Relaxed structures: Sc4CS3

In Sc4CS3, a fraction x of the S atoms was replaced by Se. Every composition used one cell of 8 atoms with 3 of these sites, and the atoms and the lattice relaxed.

Sc4CS3 (I4/mmm), relaxed in PBEsol (our DFT code):
{"group": "I4/mmm", "cell": {"a": 5.035, "c": 10.116}, "sites": [["C", "2a", 0, 0, 0], ["S", "2b", 0, 0, 0.5], ["S", "4d", 0, 0.5, 0.25], ["Sc", "4c", 0, 0.5, 0], ["Sc", "4e", 0, 0, 0.2199]]}

Sc4CS3 (I4/mmm), relaxed in BEEF-vdW (VASP):
{"group": "I4/mmm", "cell": {"a": 5.108, "c": 10.319}, "sites": [["C", "2a", 0, 0, 0], ["S", "2b", 0, 0, 0.5], ["S", "4d", 0, 0.5, 0.25], ["Sc", "4c", 0, 0.5, 0], ["Sc", "4e", 0, 0, 0.2154]]}

Sc4CS3 (I4/mmm), relaxed in r2SCAN+rVV10 (our DFT code):
{"group": "I4/mmm", "cell": {"a": 5.079, "c": 10.212}, "sites": [["C", "2a", 0, 0, 0], ["S", "2b", 0, 0, 0.5], ["S", "4d", 0, 0.5, 0.25], ["Sc", "4c", 0, 0.5, 0], ["Sc", "4e", 0, 0, 0.2179]]}

Sc4CS3 (I4/mmm), relaxed in HSE06 (our DFT code):
{"group": "I4/mmm", "cell": {"a": 5.069, "c": 10.23}, "sites": [["C", "2a", 0, 0, 0], ["S", "2b", 0, 0, 0.5], ["S", "4d", 0, 0.5, 0.25], ["Sc", "4c", 0, 0.5, 0], ["Sc", "4e", 0, 0, 0.2168]]}

Sc4CS3 (I4/mmm), relaxed in LDA (CP2K):
{"group": "I4/mmm", "cell": {"a": 4.987, "c": 9.999}, "sites": [["C", "2a", 0, 0, 0], ["S", "2b", 0, 0, 0.5], ["S", "4d", 0, 0.5, 0.25], ["Sc", "4c", 0, 0.5, 0], ["Sc", "4e", 0, 0, 0.2213]]}

Sc4CSeS2 (I4/mmm), relaxed in PBEsol (our DFT code):
{"group": "I4/mmm", "cell": {"a": 5.114, "c": 10.193}, "sites": [["C", "2a", 0, 0, 0], ["S", "4d", 0, 0.5, 0.25], ["Sc", "4c", 0, 0.5, 0], ["Sc", "4e", 0, 0, 0.2162], ["Se", "2b", 0, 0, 0.5]]}

Sc4CSeS2 (I4/mmm), relaxed in BEEF-vdW (VASP):
{"group": "I4/mmm", "cell": {"a": 5.196, "c": 10.392}, "sites": [["C", "2a", 0, 0, 0], ["S", "4d", 0, 0.5, 0.25], ["Sc", "4c", 0, 0.5, 0], ["Sc", "4e", 0, 0, 0.212], ["Se", "2b", 0, 0, 0.5]]}

Sc4CSeS2 (I4/mmm), relaxed in r2SCAN+rVV10 (our DFT code):
{"group": "I4/mmm", "cell": {"a": 5.158, "c": 10.284}, "sites": [["C", "2a", 0, 0, 0], ["S", "4d", 0, 0.5, 0.25], ["Sc", "4c", 0, 0.5, 0], ["Sc", "4e", 0, 0, 0.2145], ["Se", "2b", 0, 0, 0.5]]}

Sc4CSeS2 (I4/mmm), relaxed in HSE06 (our DFT code):
{"group": "I4/mmm", "cell": {"a": 5.151, "c": 10.299}, "sites": [["C", "2a", 0, 0, 0], ["S", "4d", 0, 0.5, 0.25], ["Sc", "4c", 0, 0.5, 0], ["Sc", "4e", 0, 0, 0.2134], ["Se", "2b", 0, 0, 0.5]]}

Sc4CSeS2 (I4/mmm), relaxed in LDA (CP2K):
{"group": "I4/mmm", "cell": {"a": 5.064, "c": 10.085}, "sites": [["C", "2a", 0, 0, 0], ["S", "4d", 0, 0.5, 0.25], ["Sc", "4c", 0, 0.5, 0], ["Sc", "4e", 0, 0, 0.2172], ["Se", "2b", 0, 0, 0.5]]}

Sc4CSe2S (I-4m2), unstable to distortion according to a learned potential, relaxed in PBEsol (our DFT code):
{"group": "I-4m2", "cell": {"a": 5.176, "c": 10.376}, "sites": [["C", "2a", 0, 0, 0], ["S", "2d", 0, 0.5, 0.75], ["Sc", "4e", 0, 0, 0.2118], ["Sc", "4f", 0, 0.5, 0.5057], ["Se", "2b", 0, 0, 0.5], ["Se", "2c", 0, 0.5, 0.25]]}

Sc4CSe2S (I-4m2), unstable to distortion according to a learned potential, relaxed in BEEF-vdW (VASP):
{"group": "I-4m2", "cell": {"a": 5.261, "c": 10.606}, "sites": [["C", "2a", 0, 0, 0], ["S", "2d", 0, 0.5, 0.75], ["Sc", "4e", 0, 0, 0.207], ["Sc", "4f", 0, 0.5, 0.506], ["Se", "2b", 0, 0, 0.5], ["Se", "2c", 0, 0.5, 0.25]]}

Sc4CSe2S (I-4m2), unstable to distortion according to a learned potential, relaxed in LDA (CP2K):
{"group": "I-4m2", "cell": {"a": 5.127, "c": 10.264}, "sites": [["C", "2a", 0, 0, 0], ["S", "2d", 0, 0.5, 0.75], ["Sc", "4e", 0, 0, 0.2129], ["Sc", "4f", 0, 0.5, 0.5056], ["Se", "2b", 0, 0, 0.5], ["Se", "2c", 0, 0.5, 0.25]]}

Sc4CSe3 (I4/mmm), unstable to distortion according to a learned potential, relaxed in PBEsol (our DFT code):
{"group": "I4/mmm", "cell": {"a": 5.228, "c": 10.597}, "sites": [["C", "2a", 0, 0, 0], ["Sc", "4c", 0, 0.5, 0], ["Sc", "4e", 0, 0, 0.2065], ["Se", "2b", 0, 0, 0.5], ["Se", "4d", 0, 0.5, 0.25]]}

Sc4CSe3 (I4/mmm), unstable to distortion according to a learned potential, relaxed in BEEF-vdW (VASP):
{"group": "I4/mmm", "cell": {"a": 5.313, "c": 10.882}, "sites": [["C", "2a", 0, 0, 0], ["Sc", "4c", 0, 0.5, 0], ["Sc", "4e", 0, 0, 0.2006], ["Se", "2b", 0, 0, 0.5], ["Se", "4d", 0, 0.5, 0.25]]}

Sc4CSe3 (I4/mmm), unstable to distortion according to a learned potential, relaxed in r2SCAN+rVV10 (our DFT code):
{"group": "I4/mmm", "cell": {"a": 5.27, "c": 10.696}, "sites": [["C", "2a", 0, 0, 0], ["Sc", "4c", 0, 0.5, 0], ["Sc", "4e", 0, 0, 0.2047], ["Se", "2b", 0, 0, 0.5], ["Se", "4d", 0, 0.5, 0.25]]}

Sc4CSe3 (I4/mmm), unstable to distortion according to a learned potential, relaxed in LDA (CP2K):
{"group": "I4/mmm", "cell": {"a": 5.182, "c": 10.48}, "sites": [["C", "2a", 0, 0, 0], ["Sc", "4c", 0, 0.5, 0], ["Sc", "4e", 0, 0, 0.2075], ["Se", "2b", 0, 0, 0.5], ["Se", "4d", 0, 0.5, 0.25]]}
